Relaxed point defects in Lu4Hf3O12 (P-1)

Each is one defect in a periodic cell, named by the atoms that it adds and removes. Nearby atoms may have rearranged, and its site needn't be the most stable one. Unless it was free, the lattice is the bulk crystal's, which may come from another functional.

O in place of one Lu atom (Hf18Lu23O73, charge -3), loosely relaxed in r2SCAN:
114
Lattice="-7.2972 6.2581 -0.0024 2.0277 2.4069 -12.1709 -11.4948 -6.2566 -0.0018" pbc="T T T"
O -7.999 -1.406 -11.763
O -9.021 4.885 -11.788
O -2.773 4.875 -11.827
O -10.18 -2.916 -11.731
O -4.919 3.341 -11.74
O -11.163 3.371 -11.679
Lu -13.178 4.178 -11.49
Lu -6.906 4.204 -11.515
Lu -0.666 4.186 -11.545
O -0.858 1.759 -11.116
Hf -11.23 1.28 -10.981
Hf -4.946 1.281 -11.038
O -13.25 1.7 -11.028
O -7.007 1.683 -11.026
Hf -6.041 7.512 -10.997
O -5.571 5.627 -10.306
O -10.834 -0.593 -10.237
O -4.555 -0.564 -10.236
O -15.891 2.037 -10.069
Lu -3.733 4.385 -9.969
Lu -8.997 -1.939 -9.924
Lu -9.986 4.407 -9.935
O -3.523 2.127 -9.715
O -9.785 2.152 -9.694
O -7.674 3.888 -9.462
O -1.42 3.871 -9.493
O -6.615 -2.4 -9.438
Hf -14.163 1.843 -9.075
Hf -7.835 1.838 -9.081
Hf -1.52 1.845 -9.109
O 0.423 1.312 -9.012
O -12.118 1.393 -8.775
O -14.347 -0.215 -8.71
O -5.875 1.397 -8.685
O -8.16 -0.185 -8.617
O -9.187 6.097 -8.595
Lu -5.661 -0.781 -8.298
Lu -12.026 -0.749 -8.338
Lu -6.626 5.538 -8.286
O -11.078 4.269 -7.996
O -4.76 4.322 -8.034
O -8.93 -2.69 -7.863
O -10.251 -2.022 -7.89
Lu -10.754 2.259 -7.265
Lu -4.463 2.344 -7.261
O -8.511 2.184 -7.194
O -2.222 2.191 -7.181
O -14.516 1.79 -7.061
Hf -8.869 -0.877 -6.715
Hf -15.148 -0.499 -6.741
Hf -9.893 5.514 -6.727
O -10.685 0.163 -6.562
O -4.426 0.181 -6.568
O -6.758 -1.436 -6.529
O -13.072 -1.278 -6.52
O -7.847 4.88 -6.544
O -5.504 6.339 -6.495
O -3.743 3.862 -5.655
O -12.293 2.268 -5.578
O -6.076 2.252 -5.638
O -9.98 3.752 -5.645
O -11.479 -4.031 -5.368
O -8.839 -2.358 -5.365
Hf -14.237 3.047 -5.449
Hf -7.916 3.114 -5.439
Hf -1.678 3.215 -5.441
O -8.247 0.354 -5.054
O -2.049 0.23 -5.007
Lu -7.023 6.407 -4.959
Lu -6.019 0.106 -4.941
Lu -12.266 0.155 -4.934
O -14.502 0.273 -4.908
O -5.713 -1.879 -4.156
O -6.766 4.377 -4.169
O -11.997 -1.806 -4.129
Lu -10.157 -3.102 -3.885
Lu -11.124 3.192 -3.859
Lu -4.846 3.225 -3.886
O -2.436 2.625 -3.56
O -7.545 -3.714 -3.485
O -4.66 1.034 -3.499
O -8.67 2.587 -3.546
O -17.165 0.993 -3.41
O -10.913 1.01 -3.436
Hf -8.94 0.54 -3.098
Hf -2.682 0.586 -3.106
Hf -15.199 0.562 -3.019
O -15.37 -1.471 -2.652
O -9.107 -1.471 -2.663
O -10.141 4.809 -2.703
O -6.991 0.253 -2.487
O -0.753 0.298 -2.473
O -13.256 0.251 -2.368
Lu -13.049 -1.995 -2.191
Lu -6.788 -2.015 -2.227
Lu -7.826 4.28 -2.23
O -11.201 -3.289 -1.891
O -12.213 2.957 -1.91
O -5.97 2.96 -1.941
O -9.74 0.745 -1.152
O -3.52 0.764 -1.194
Hf -5.565 1.127 -1.181
Hf -10.796 -5.168 -1.138
O -16.022 0.724 -1.099
Hf -11.802 1.11 -1.126
Lu -3.614 -1.812 -0.659
Lu -16.146 -1.791 -0.611
Lu -9.864 -1.846 -0.626
O -6.648 5.292 -0.587
O -5.606 -0.97 -0.484
O -7.748 -2.501 -0.354
O -11.835 -0.962 -0.424
O -8.809 3.786 -0.37
O -14.016 -2.473 -0.345

O in place of one Lu atom (Hf18Lu23O73, charge -5), loosely relaxed in r2SCAN:
114
Lattice="-7.2972 6.2581 -0.0024 2.0277 2.4069 -12.1709 -11.4948 -6.2566 -0.0018" pbc="T T T"
O -7.892 -1.439 -11.795
O -2.772 4.914 -11.847
O -10.143 -2.915 -11.712
O -4.905 3.348 -11.687
O -11.114 3.365 -11.655
O -8.992 4.905 -11.739
Lu -0.613 4.232 -11.568
Lu -13.109 4.189 -11.459
Lu -6.893 4.218 -11.507
Hf -11.173 1.257 -11.009
Hf -4.934 1.292 -10.955
O -13.201 1.666 -10.987
O -7.012 1.667 -11.035
Hf -5.982 7.552 -10.988
O -0.755 1.706 -10.945
O -5.608 5.647 -10.277
O -10.745 -0.583 -10.236
O -4.501 -0.557 -10.177
Lu -8.899 -1.92 -9.986
Lu -3.727 4.405 -9.969
O -15.911 2.133 -9.923
Lu -9.938 4.428 -9.895
O -9.789 2.137 -9.639
O -3.472 2.18 -9.587
O -1.495 3.983 -9.636
O -7.65 3.842 -9.455
O -6.585 -2.415 -9.409
Hf -14.095 1.8 -9.053
Hf -7.824 1.808 -9.096
Hf -1.426 1.997 -8.9
O 0.573 1.35 -8.815
O -14.547 -0.159 -8.724
O -5.834 1.386 -8.743
O -8.012 -0.198 -8.595
O -12.138 1.302 -8.647
O -9.023 6.103 -8.641
Lu -11.805 -0.961 -8.251
Lu -6.688 5.483 -8.29
Lu -5.653 -0.803 -8.248
O -9.812 -1.985 -8.03
O -10.998 4.309 -7.971
O -4.814 4.321 -7.985
O -12.077 -3.034 -7.447
O -8.462 2.127 -7.175
Lu -10.736 2.263 -7.246
Lu -4.509 2.296 -7.249
O -14.858 1.932 -7.138
O -2.446 1.663 -6.985
Lu -10.06 -3.884 -6.944
Hf -15.161 -0.498 -6.773
Hf -8.783 -0.812 -6.673
Hf -2.567 -0.578 -6.739
O -13.18 -0.989 -6.554
O -6.769 -1.463 -6.485
O -10.616 0.129 -6.526
O -4.514 0.108 -6.519
O -7.839 4.892 -6.512
O -5.563 6.457 -6.468
O -12.362 2.289 -5.655
O -3.661 3.871 -5.712
Hf -13.052 -2.978 -5.605
O -8.913 -2.517 -5.607
O -6.054 2.234 -5.622
O -9.963 3.726 -5.639
Hf -7.92 3.137 -5.422
O -11.465 -4.163 -5.334
Hf -14.297 2.984 -5.344
O -8.211 0.312 -4.992
O -14.585 0.513 -4.963
O -2.036 0.022 -4.868
Lu -6.009 0.095 -4.876
Lu -12.308 0.199 -4.896
Lu -7.058 6.382 -4.729
O -12.21 -1.78 -4.257
O -6.71 4.316 -4.164
O -5.72 -1.886 -4.117
Lu -11.111 3.227 -3.854
Lu -4.753 3.201 -3.891
O -2.429 2.534 -3.607
O -10.863 1.053 -3.496
O -8.624 2.604 -3.527
O -4.641 1.014 -3.436
O -14.716 2.545 -3.379
O -17.153 0.699 -3.191
Hf -8.926 0.523 -3.057
Hf -2.671 0.56 -3.061
Hf -15.172 0.596 -2.988
O -15.273 -1.488 -2.689
O -8.945 -1.402 -2.557
O -10.16 4.771 -2.623
O -6.941 0.323 -2.45
O -13.169 0.227 -2.416
O -0.748 0.22 -2.432
Lu -12.974 -2.085 -2.29
Lu -6.786 -1.977 -2.166
Lu -7.774 4.235 -2.197
O -12.179 2.968 -1.858
O -5.894 2.985 -1.947
O -11.276 -3.338 -1.769
Hf -10.707 -5.16 -1.244
O -9.743 0.845 -1.156
O -3.493 0.717 -1.117
Hf -11.794 1.118 -1.116
Hf -5.53 1.142 -1.145
O -15.881 0.696 -1.039
Lu -9.851 -1.923 -0.694
Lu -16.075 -1.76 -0.646
Lu -3.586 -1.794 -0.573
O -6.593 5.28 -0.499
O -13.969 -2.453 -0.36
O -11.771 -0.947 -0.391
O -5.574 -0.942 -0.405
O -7.688 -2.493 -0.27
O -8.772 3.799 -0.349

O in place of one Lu atom (Hf18Lu23O73, charge -2, atomic moments summing to 0.9 μB), loosely relaxed in r2SCAN:
114
Lattice="-7.2972 6.2581 -0.0024 2.0277 2.4069 -12.1709 -11.4948 -6.2566 -0.0018" pbc="T T T"
O -10.144 -2.906 -11.752
O -7.964 -1.403 -11.812
O -8.998 4.879 -11.796
O -2.748 4.872 -11.825
O -4.902 3.335 -11.725
O -11.141 3.355 -11.695
Lu -13.143 4.171 -11.518
Lu -6.879 4.212 -11.5
Lu -0.637 4.176 -11.545
Hf -4.921 1.27 -11.053
O -0.82 1.756 -11.104
Hf -11.215 1.253 -10.988
O -6.991 1.641 -11.018
O -13.233 1.696 -11.034
Hf -6.022 7.531 -10.989
O -4.527 -0.579 -10.253
O -5.557 5.636 -10.291
O -10.806 -0.618 -10.232
Lu -8.921 -1.932 -10.006
Lu -3.717 4.38 -9.967
O -15.941 2.118 -9.942
Lu -9.963 4.392 -9.946
O -9.779 2.137 -9.699
O -3.519 2.104 -9.699
O -6.63 -2.385 -9.467
O -7.664 3.846 -9.45
O -1.435 3.871 -9.501
Hf -14.148 1.828 -9.071
Hf -7.829 1.807 -9.1
Hf -1.513 1.839 -9.094
O 0.426 1.289 -9.006
O -12.114 1.336 -8.766
O -14.389 -0.201 -8.65
O -5.884 1.35 -8.661
O -8.193 -0.238 -8.64
O -9.152 6.07 -8.587
Lu -11.988 -0.81 -8.312
Lu -5.617 -0.804 -8.311
Lu -6.626 5.511 -8.278
O -10 -1.999 -7.993
O -11.055 4.245 -8.006
O -4.77 4.268 -8.036
O -10.775 -3.032 -7.489
Lu -10.78 2.235 -7.266
Lu -4.438 2.288 -7.276
O -8.525 1.993 -7.164
O -2.19 2.172 -7.175
O -14.578 2.083 -7.149
Hf -15.166 -0.634 -6.729
Hf -9.852 5.47 -6.72
Hf -8.771 -0.583 -6.649
O -10.684 0.126 -6.553
O -4.372 0.152 -6.559
O -13.07 -1.288 -6.503
O -6.75 -1.307 -6.527
O -7.828 4.792 -6.546
O -5.501 6.302 -6.495
O -9.956 3.688 -5.66
O -3.725 3.811 -5.665
O -6.039 2.243 -5.648
O -12.321 2.265 -5.592
Hf -6.941 -3.114 -5.494
O -8.873 -2.244 -5.539
Hf -7.907 3.034 -5.413
Hf -1.636 3.193 -5.432
O -11.465 -4.081 -5.308
O -2.02 0.175 -4.996
O -14.531 0.277 -4.964
O -8.176 0.48 -4.997
Lu -5.944 0.136 -4.916
Lu -12.295 0.158 -4.906
Lu -7.013 6.359 -4.938
O -5.696 -1.869 -4.17
O -6.757 4.33 -4.165
O -11.96 -1.815 -4.146
Lu -10.075 -3.097 -3.935
Lu -11.11 3.186 -3.865
Lu -4.824 3.218 -3.877
O -7.624 -3.671 -3.57
O -2.403 2.615 -3.562
O -10.874 1.013 -3.459
O -4.622 1.046 -3.469
O -8.662 2.608 -3.496
O -17.156 0.966 -3.397
Hf -15.181 0.568 -3.057
Hf -2.647 0.574 -3.097
Hf -8.922 0.572 -3.032
O -15.337 -1.464 -2.677
O -9.076 -1.451 -2.694
O -10.138 4.805 -2.699
O -6.957 0.253 -2.472
O -0.725 0.269 -2.47
O -13.22 0.264 -2.443
Lu -13.007 -2.005 -2.203
Lu -6.773 -2.012 -2.239
Lu -7.796 4.272 -2.205
O -11.145 -3.288 -1.936
O -12.208 2.949 -1.919
O -5.937 2.964 -1.931
Hf -10.754 -5.171 -1.186
O -3.491 0.745 -1.182
Hf -5.533 1.125 -1.168
O -15.977 0.724 -1.127
O -9.727 0.731 -1.128
Hf -11.8 1.105 -1.123
Lu -9.847 -1.84 -0.654
Lu -3.593 -1.803 -0.654
Lu -16.112 -1.795 -0.626
O -5.587 -0.975 -0.483
O -6.606 5.295 -0.542
O -13.989 -2.484 -0.352
O -7.728 -2.504 -0.373
O -11.824 -0.97 -0.449
O -8.789 3.786 -0.353

O in place of one Lu atom (Hf18Lu23O73, charge -4, atomic moments summing to 0.9 μB), loosely relaxed in r2SCAN:
114
Lattice="-7.2972 6.2581 -0.0024 2.0277 2.4069 -12.1709 -11.4948 -6.2566 -0.0018" pbc="T T T"
O -7.894 -1.439 -11.804
O -2.754 4.901 -11.807
O -10.143 -2.913 -11.706
O -4.906 3.349 -11.687
O -11.116 3.36 -11.668
O -8.995 4.902 -11.743
Lu -13.109 4.189 -11.472
Lu -6.895 4.215 -11.509
Lu -0.614 4.223 -11.527
Hf -11.163 1.259 -11.033
Hf -4.937 1.285 -10.965
O -13.196 1.663 -10.983
O -7.017 1.66 -11.034
Hf -5.986 7.553 -10.986
O -0.764 1.711 -10.945
O -5.601 5.646 -10.271
O -10.756 -0.578 -10.23
O -4.509 -0.563 -10.182
Lu -8.896 -1.908 -9.993
Lu -3.737 4.398 -9.956
O -15.935 2.138 -9.877
Lu -9.949 4.417 -9.904
O -9.796 2.129 -9.643
O -3.469 2.167 -9.615
O -7.654 3.837 -9.457
O -1.457 3.951 -9.524
O -6.59 -2.418 -9.417
Hf -14.088 1.8 -9.068
Hf -7.828 1.805 -9.098
Hf -1.463 1.929 -8.915
O 0.552 1.334 -8.816
O -14.529 -0.164 -8.722
O -5.836 1.387 -8.742
O -8.016 -0.198 -8.583
O -12.142 1.303 -8.615
O -9.038 6.083 -8.639
Lu -6.693 5.464 -8.291
Lu -11.781 -0.888 -8.236
Lu -5.659 -0.806 -8.249
O -9.831 -1.972 -8.038
O -11.005 4.31 -7.972
O -4.811 4.318 -7.979
O -12.069 -3.095 -7.396
O -8.462 2.139 -7.171
Lu -10.732 2.278 -7.234
Lu -4.54 2.291 -7.234
Lu -9.916 -3.91 -7.052
O -14.858 1.922 -7.141
O -2.473 1.674 -6.997
Hf -15.16 -0.496 -6.777
Hf -8.779 -0.816 -6.66
Hf -2.582 -0.576 -6.729
O -13.175 -1.037 -6.552
O -6.771 -1.467 -6.482
O -10.618 0.13 -6.516
O -4.524 0.109 -6.512
O -7.838 4.907 -6.506
O -5.55 6.454 -6.472
O -3.69 3.882 -5.697
Hf -13.145 -2.937 -5.554
O -8.91 -2.541 -5.626
O -6.064 2.243 -5.6
O -12.355 2.28 -5.647
O -9.967 3.746 -5.634
O -11.49 -4.156 -5.543
Hf -7.925 3.151 -5.424
Hf -14.279 2.99 -5.334
O -8.215 0.301 -4.99
O -14.567 0.494 -4.97
O -2.024 0.05 -4.87
Lu -6.01 0.099 -4.863
Lu -12.294 0.198 -4.878
Lu -7.055 6.385 -4.738
O -12.193 -1.801 -4.256
O -6.712 4.351 -4.161
O -5.714 -1.885 -4.12
Lu -4.775 3.206 -3.872
Lu -11.108 3.231 -3.848
O -2.416 2.543 -3.629
O -10.859 1.057 -3.484
O -8.614 2.609 -3.531
O -4.632 1.023 -3.43
O -14.702 2.542 -3.383
O -17.155 0.773 -3.241
Hf -8.917 0.524 -3.052
Hf -2.67 0.56 -3.053
Hf -15.173 0.599 -2.999
O -15.282 -1.486 -2.687
O -8.935 -1.4 -2.566
O -10.15 4.781 -2.622
O -0.734 0.227 -2.452
O -6.93 0.327 -2.455
O -13.168 0.227 -2.429
Lu -12.97 -2.072 -2.273
Lu -6.782 -1.976 -2.168
Lu -7.778 4.241 -2.189
O -12.172 2.973 -1.861
O -5.895 2.987 -1.925
O -11.28 -3.333 -1.775
Hf -10.704 -5.151 -1.249
O -9.739 0.833 -1.152
O -15.892 0.686 -1.053
O -3.48 0.731 -1.109
Hf -11.788 1.121 -1.128
Hf -5.525 1.137 -1.132
Lu -9.844 -1.917 -0.706
Lu -16.079 -1.765 -0.639
Lu -3.59 -1.795 -0.573
O -6.595 5.287 -0.491
O -13.971 -2.468 -0.36
O -11.778 -0.952 -0.408
O -5.575 -0.94 -0.412
O -7.688 -2.496 -0.277
O -8.775 3.806 -0.341

O in place of one Hf atom (Hf17Lu24O73, charge +2, atomic moments summing to 1.7 μB), loosely relaxed in r2SCAN:
114
Lattice="-7.2972 6.2581 -0.0024 2.0277 2.4069 -12.1709 -11.4948 -6.2566 -0.0018" pbc="T T T"
O -7.998 -1.385 -11.802
O -8.984 4.775 -11.839
O -2.74 4.906 -11.772
O -10.147 -2.905 -11.707
O -11.226 3.357 -11.707
O -4.899 3.368 -11.726
Lu -13.201 4.206 -11.517
Lu -6.849 4.245 -11.497
Lu -0.633 4.216 -11.511
O -7.035 1.758 -11.118
Hf -11.25 1.275 -10.982
Hf -4.952 1.279 -11.02
O -13.3 1.693 -11.014
O -0.763 1.671 -11.025
Hf -5.998 7.548 -11.006
O -4.554 -0.579 -10.259
O -10.838 -0.578 -10.239
O -5.614 5.668 -10.25
Lu -8.987 -1.874 -9.962
Lu -9.995 4.403 -9.944
Lu -3.722 4.41 -9.928
O -16.07 2.129 -9.683
O -3.537 2.147 -9.701
O -9.792 2.151 -9.737
O -6.675 -2.388 -9.46
O -7.671 3.856 -9.468
O -1.422 3.855 -9.463
Hf -7.834 1.824 -9.2
Hf -14.116 1.839 -9.09
Hf -1.576 1.824 -9.096
O -5.875 1.359 -8.796
O -12.128 1.38 -8.735
O 0.389 1.368 -8.708
O -14.378 -0.195 -8.594
O -8.16 -0.179 -8.644
O -9.166 6.049 -8.624
Lu -11.95 -0.8 -8.304
Lu -5.66 -0.804 -8.31
Lu -6.704 5.453 -8.278
O -10.046 -1.988 -8.008
O -11.079 4.264 -8.006
O -4.803 4.287 -7.996
Lu -9.726 -3.996 -7.26
Lu -4.492 2.271 -7.297
O -14.763 2.138 -7.157
O -2.25 2.092 -7.168
O -8.503 2.162 -7.234
Lu -10.788 2.268 -7.239
Hf -8.882 -0.732 -6.786
Hf -15.128 -0.726 -6.718
Hf -9.885 5.538 -6.727
O -4.439 0.157 -6.575
O -13.048 -1.38 -6.493
O -6.836 -1.346 -6.51
O -10.709 0.147 -6.55
O -7.843 4.868 -6.511
O -5.461 6.409 -6.537
O -9.988 3.766 -5.668
O -3.696 3.766 -5.654
O -11.311 -4.03 -5.627
O -8.946 -2.436 -5.63
O -6.018 2.302 -5.646
O -12.325 2.198 -5.543
Hf -6.879 -3.13 -5.421
O -8.22 0.813 -5.44
Hf -7.911 3.056 -5.416
Hf -1.666 3.081 -5.442
Lu -6.05 0.164 -4.983
O -14.52 0.298 -5.005
O -2.006 0.306 -4.996
Lu -12.297 0.061 -4.936
Lu -7.062 6.352 -4.913
O -11.962 -1.903 -4.154
O -5.689 -1.873 -4.215
O -6.756 4.347 -4.15
Lu -10.096 -3.088 -3.891
Lu -11.083 3.234 -3.86
Lu -4.844 3.207 -3.874
O -7.625 -3.638 -3.537
O -17.169 1.014 -3.477
O -4.638 1.003 -3.517
O -2.395 2.589 -3.538
O -8.79 2.765 -3.545
O -10.837 0.941 -3.239
Hf -15.218 0.57 -3.084
Hf -2.639 0.566 -3.053
O -8.946 -1.594 -2.661
O -15.341 -1.45 -2.701
O -6.629 0.271 -2.689
O -9.536 0.685 -2.729
O -10.163 4.82 -2.672
O -0.701 0.237 -2.475
O -13.224 0.285 -2.529
Lu -13.037 -2.004 -2.21
Lu -6.7 -1.968 -2.22
Lu -7.765 4.239 -2.175
O -11.17 -3.294 -1.925
O -12.211 2.959 -1.933
O -5.916 2.973 -1.906
O -9.739 0.693 -1.324
Hf -10.781 -5.155 -1.145
O -16.021 0.724 -1.149
O -3.488 0.767 -1.146
Hf -11.953 1.104 -1.09
Hf -5.519 1.152 -1.072
Lu -9.863 -1.867 -0.645
Lu -16.117 -1.783 -0.636
Lu -3.597 -1.838 -0.622
O -11.831 -0.931 -0.468
O -7.74 -2.484 -0.372
O -5.58 -0.956 -0.438
O -8.79 3.784 -0.351
O -6.625 5.298 -0.442
O -14.004 -2.449 -0.346

O in place of one Hf atom (Hf17Lu24O73, charge -2), loosely relaxed in r2SCAN:
114
Lattice="-7.2972 6.2581 -0.0024 2.0277 2.4069 -12.1709 -11.4948 -6.2566 -0.0018" pbc="T T T"
O -7.99 -1.432 -11.82
O -9.027 4.895 -11.813
O -2.747 4.871 -11.836
O -10.152 -2.922 -11.731
O -11.185 3.376 -11.747
O -4.9 3.382 -11.749
Lu -13.178 4.203 -11.508
Lu -6.901 4.225 -11.51
Lu -0.632 4.201 -11.546
O -6.987 1.78 -11.092
Hf -11.191 1.279 -11.037
Hf -4.964 1.303 -11.021
O -13.231 1.633 -11.021
O -0.763 1.702 -11.045
Hf -5.987 7.549 -10.995
O -10.807 -0.558 -10.292
O -5.575 5.673 -10.273
O -4.59 -0.557 -10.244
Lu -10.013 4.424 -9.958
Lu -3.725 4.396 -9.979
Lu -8.96 -1.836 -9.877
O -16.005 2.098 -9.733
O -3.51 2.143 -9.732
O -9.825 2.173 -9.712
O -6.583 -2.471 -9.455
O -7.708 3.929 -9.518
O -1.433 3.875 -9.512
O -7.905 -0.149 -9.07
Hf -14.063 1.781 -9.102
Hf -7.832 1.825 -9.134
Hf -1.551 1.843 -9.11
O 0.403 1.318 -8.775
O -14.378 -0.243 -8.686
O -5.844 1.473 -8.739
O -12.102 1.306 -8.644
O -9.203 6.098 -8.614
Lu -11.881 -0.879 -8.33
Lu -5.804 -0.766 -8.322
Lu -6.683 5.443 -8.31
O -10.229 -2.15 -8.167
O -11.069 4.283 -8
O -4.782 4.313 -8.012
Lu -9.691 -3.948 -7.252
Lu -10.711 2.292 -7.302
O -8.48 2.262 -7.262
Lu -4.475 2.315 -7.278
O -14.718 1.888 -7.168
O -2.224 2.202 -7.196
Hf -15.103 -0.608 -6.763
Hf -9.915 5.517 -6.75
O -4.413 0.208 -6.565
O -6.629 -1.48 -6.481
O -13.018 -1.261 -6.494
O -7.84 4.902 -6.526
O -5.48 6.408 -6.546
O -10.514 0.279 -6.251
O -9.18 -0.287 -6.041
O -3.701 3.835 -5.669
O -11.366 -4.028 -5.624
O -8.86 -2.917 -5.568
O -12.303 2.189 -5.616
O -6.079 2.237 -5.641
O -9.975 3.761 -5.639
Hf -6.896 -3.163 -5.476
Hf -7.926 3.096 -5.471
Hf -1.648 3.187 -5.462
O -8.414 0.575 -5.087
Lu -6.026 0.074 -5.013
O -14.55 0.287 -4.957
O -2.02 0.266 -5.02
Lu -7.061 6.384 -4.919
Lu -12.328 0.156 -4.774
O -11.958 -1.872 -4.163
O -6.741 4.373 -4.19
O -5.682 -1.864 -4.123
Lu -10.088 -3.064 -3.892
Lu -11.135 3.207 -3.877
Lu -4.843 3.197 -3.897
O -2.38 2.597 -3.588
O -4.638 1.007 -3.517
O -8.618 2.586 -3.526
O -7.502 -3.701 -3.417
O -17.167 1.022 -3.443
O -10.923 1.056 -3.361
Hf -2.676 0.56 -3.108
Hf -15.209 0.583 -3.048
Hf -8.965 0.594 -2.972
O -15.348 -1.48 -2.699
O -9.112 -1.44 -2.711
O -10.12 4.793 -2.713
O -13.217 0.222 -2.489
O -6.99 0.27 -2.512
O -0.717 0.257 -2.487
Lu -13.028 -2.026 -2.217
Lu -6.756 -2.004 -2.21
Lu -7.796 4.262 -2.22
O -11.19 -3.301 -1.903
O -12.204 2.987 -1.904
O -5.935 2.969 -1.947
O -3.49 0.73 -1.177
Hf -11.809 1.136 -1.156
Hf -5.545 1.122 -1.167
Hf -10.777 -5.161 -1.134
O -16.009 0.676 -1.116
O -9.739 0.764 -1.124
Lu -16.11 -1.802 -0.655
Lu -3.589 -1.795 -0.651
Lu -9.86 -1.858 -0.623
O -11.831 -0.952 -0.462
O -5.59 -0.95 -0.472
O -6.615 5.281 -0.47
O -13.999 -2.491 -0.388
O -7.757 -2.475 -0.354
O -8.785 3.803 -0.37

O in place of one Hf atom (Hf17Lu24O73, charge -4), loosely relaxed in r2SCAN:
114
Lattice="-7.2972 6.2581 -0.0024 2.0277 2.4069 -12.1709 -11.4948 -6.2566 -0.0018" pbc="T T T"
O -8.002 -1.524 -11.911
O -2.749 4.934 -11.782
O -10.184 -2.93 -11.727
O -11.196 3.367 -11.675
O -9.032 4.893 -11.746
O -4.847 3.412 -11.646
Lu -13.204 4.191 -11.486
Lu -6.896 4.201 -11.507
Lu -0.642 4.235 -11.503
O -6.943 1.924 -11.139
Hf -11.248 1.293 -10.967
Hf -4.976 1.31 -10.956
O -13.301 1.685 -11.049
O -0.776 1.685 -11.006
Hf -6.005 7.531 -10.99
O -10.8 -0.564 -10.28
O -4.556 -0.569 -10.218
O -5.59 5.676 -10.239
Lu -9.001 -1.896 -9.934
O -7.747 -0.06 -9.913
Lu -10.025 4.414 -9.913
Lu -3.706 4.412 -9.931
O -16.002 2.078 -9.784
O -9.783 2.161 -9.713
O -3.519 2.136 -9.648
O -7.682 3.899 -9.468
O -1.465 3.869 -9.489
O -6.634 -2.444 -9.438
Hf -14.091 1.8 -9.096
Hf -7.836 1.866 -9.122
Hf -1.536 1.85 -9.064
O -12.09 1.383 -8.834
O -5.853 1.421 -8.756
O 0.406 1.302 -8.721
O -14.396 -0.203 -8.619
O -9.189 6.07 -8.586
O -8.075 -0.227 -8.445
O -10.28 -2.276 -8.26
Lu -11.812 -0.832 -8.251
Lu -5.741 -0.804 -8.288
Lu -6.693 5.439 -8.253
O -11.084 4.239 -7.969
O -4.786 4.297 -7.99
Lu -4.45 2.284 -7.296
Lu -9.698 -3.941 -7.181
O -14.726 2.01 -7.166
Lu -10.715 2.182 -7.25
O -2.209 2.162 -7.158
O -8.488 2.282 -7.242
Hf -15.111 -0.675 -6.722
Hf -9.888 5.44 -6.715
O -10.884 0.185 -6.594
O -4.384 0.19 -6.597
O -6.581 -1.473 -6.452
O -13.094 -1.391 -6.532
O -7.846 4.893 -6.485
O -5.474 6.397 -6.495
O -5.993 2.291 -5.692
O -11.367 -4.066 -5.564
O -9.967 3.695 -5.603
O -3.712 3.799 -5.634
O -8.898 -2.799 -5.546
O -12.341 2.271 -5.547
Hf -6.911 -3.107 -5.433
Hf -7.937 2.9 -5.365
Hf -1.663 3.144 -5.424
Lu -12.225 0.133 -4.987
Lu -6.015 0.105 -5.028
O -2.06 0.248 -4.986
O -14.515 0.294 -4.975
O -8.059 0.81 -4.874
Lu -7.1 6.329 -4.877
O -11.985 -1.875 -4.162
O -5.732 -1.819 -4.051
O -6.783 4.302 -4.147
Lu -10.098 -3.06 -3.857
Lu -4.862 3.184 -3.882
Lu -11.15 3.187 -3.827
O -4.683 1.014 -3.483
O -2.405 2.59 -3.542
O -7.556 -3.679 -3.387
O -17.18 1.005 -3.4
O -10.926 0.991 -3.448
O -8.801 2.686 -3.377
Hf -15.169 0.585 -3.054
Hf -8.938 0.615 -3.053
Hf -2.727 0.562 -3.068
O -15.354 -1.481 -2.719
O -9.127 -1.439 -2.657
O -10.219 4.836 -2.65
O -0.743 0.234 -2.512
O -13.259 0.245 -2.371
O -7.05 0.279 -2.27
Lu -13.036 -1.993 -2.204
Lu -6.782 -1.975 -2.15
Lu -7.833 4.26 -2.193
O -11.227 -3.299 -1.905
O -12.225 2.966 -1.86
O -5.952 2.973 -1.909
Hf -10.761 -5.188 -1.187
O -9.776 0.852 -1.157
O -15.989 0.647 -1.134
O -3.506 0.781 -1.131
Hf -11.818 1.118 -1.106
Hf -5.569 1.143 -1.091
Lu -16.118 -1.778 -0.662
Lu -9.876 -1.861 -0.578
Lu -3.617 -1.823 -0.599
O -6.632 5.291 -0.479
O -14.012 -2.452 -0.362
O -5.586 -0.959 -0.385
O -11.827 -0.949 -0.423
O -7.777 -2.473 -0.286
O -8.798 3.81 -0.339
